Relaxed structures: Pnma MoO3(100) on P3121 Se(10-10)

6 cells of MoO3(100) on 4 of Se(10-10), with [01-2] along [1-210]; the film is strained by +2.4% and −1.8% in the plane and +0.3% along its normal. The learned potential PET-MAD placed the film on the substrate, for up to three pairs of terminations. DFT then relaxed up to 6 Å on each side of the interface, with the rest of the substrate held and the rest of the film rigid, and the same atoms of each slab alone.

The strained slab of Pnma MoO3(100) alone (36 Mo and 108 O atoms), relaxed in r2SCAN+rVV10:
144
Lattice="-8.6239 0 0 -4.312 -10.0624 0 0 0 33.6" pbc="T T F"
O -9.13 -8.649 6.912
O -4.101 -6.973 6.912
O -7.692 -5.295 6.912
O -2.664 -3.619 6.911
O -6.254 -1.941 6.912
O -1.227 -0.265 6.912
Mo -9.304 -8.572 8.567
Mo -4.274 -6.897 8.567
Mo -7.867 -5.218 8.567
Mo -2.837 -3.542 8.567
Mo -6.429 -1.863 8.567
Mo -1.399 -0.188 8.567
O -7.28 -9.522 8.768
O -10.872 -7.843 8.769
O -5.842 -6.168 8.769
O -9.434 -4.489 8.77
O -4.405 -2.814 8.768
O -7.997 -1.135 8.771
O -4.688 -8.707 9.116
O -8.28 -7.028 9.116
O -3.25 -5.353 9.116
O -6.843 -3.673 9.117
O -1.813 -1.999 9.116
O -5.405 -0.319 9.116
O -8.993 -8.708 10.922
O -3.962 -7.03 10.922
O -7.556 -5.354 10.922
O -2.525 -3.676 10.922
O -6.119 -2 10.923
O -1.087 -0.322 10.922
O -11.434 -9.569 11.26
O -6.403 -7.893 11.26
O -9.996 -6.215 11.26
O -4.966 -4.539 11.26
O -8.559 -2.861 11.26
O -3.529 -1.185 11.26
Mo -4.373 -8.842 11.467
Mo -7.966 -7.166 11.467
Mo -2.935 -5.488 11.467
Mo -6.529 -3.812 11.467
Mo -1.498 -2.134 11.467
Mo -5.092 -0.458 11.467
O -4.546 -8.765 13.128
O -8.139 -7.088 13.128
O -3.109 -5.411 13.128
O -6.702 -3.734 13.128
O -1.671 -2.057 13.128
O -5.265 -0.38 13.128
O -7.06 -9.603 13.729
O -10.653 -7.926 13.729
O -5.622 -6.249 13.729
O -9.216 -4.572 13.729
O -4.185 -2.895 13.729
O -7.778 -1.218 13.729
Mo -6.891 -9.665 15.395
Mo -10.484 -7.987 15.395
Mo -5.453 -6.311 15.395
Mo -9.047 -4.633 15.395
Mo -4.016 -2.956 15.395
Mo -7.609 -1.279 15.395
O -8.909 -8.681 15.614
O -3.878 -7.004 15.614
O -7.471 -5.327 15.614
O -2.441 -3.65 15.614
O -6.034 -1.973 15.614
O -1.004 -0.296 15.614
O -11.505 -9.521 15.94
O -6.474 -7.844 15.94
O -10.067 -6.167 15.94
O -5.037 -4.49 15.94
O -8.63 -2.813 15.94
O -3.599 -1.136 15.94
O -7.182 -9.522 17.738
O -10.775 -7.845 17.738
O -5.745 -6.168 17.738
O -9.338 -4.491 17.738
O -4.307 -2.814 17.738
O -7.901 -1.137 17.738
O -4.745 -8.678 18.073
O -8.338 -7.001 18.073
O -3.307 -5.324 18.073
O -6.901 -3.647 18.073
O -1.87 -1.97 18.073
O -5.463 -0.293 18.073
Mo -11.797 -9.383 18.287
Mo -6.766 -7.706 18.287
Mo -10.359 -6.029 18.287
Mo -5.329 -4.352 18.287
Mo -8.922 -2.675 18.287
Mo -3.891 -0.997 18.287
O -11.628 -9.453 19.952
O -6.598 -7.776 19.952
O -10.191 -6.099 19.952
O -5.16 -4.422 19.952
O -8.754 -2.745 19.952
O -3.723 -1.068 19.952
O -9.113 -8.614 20.565
O -4.082 -6.937 20.565
O -7.675 -5.26 20.565
O -2.645 -3.583 20.565
O -6.238 -1.906 20.565
O -1.207 -0.229 20.565
Mo -9.278 -8.541 22.228
Mo -4.247 -6.864 22.228
Mo -7.84 -5.186 22.228
Mo -2.81 -3.509 22.228
Mo -6.403 -1.832 22.228
Mo -1.372 -0.155 22.228
O -7.247 -9.492 22.439
O -10.841 -7.815 22.439
O -5.81 -6.138 22.439
O -9.403 -4.461 22.439
O -4.373 -2.784 22.439
O -7.966 -1.107 22.439
O -4.657 -8.676 22.771
O -8.25 -6.999 22.771
O -3.219 -5.322 22.771
O -6.813 -3.645 22.771
O -1.782 -1.968 22.771
O -5.375 -0.291 22.771
O -8.988 -8.672 24.587
O -3.958 -6.995 24.587
O -7.551 -5.318 24.587
O -2.52 -3.641 24.587
O -6.113 -1.964 24.587
O -1.083 -0.287 24.587
O -11.425 -9.536 24.948
O -6.394 -7.859 24.948
O -9.988 -6.182 24.948
O -4.957 -4.505 24.948
O -8.55 -2.828 24.948
O -3.52 -1.151 24.948
Mo -4.37 -8.81 25.143
Mo -7.963 -7.133 25.143
Mo -2.932 -5.456 25.143
Mo -6.526 -3.778 25.143
Mo -1.495 -2.102 25.143
Mo -5.088 -0.424 25.143
O -4.556 -8.728 26.797
O -8.149 -7.051 26.797
O -3.119 -5.374 26.797
O -6.712 -3.697 26.797
O -1.681 -2.019 26.797
O -5.275 -0.342 26.797
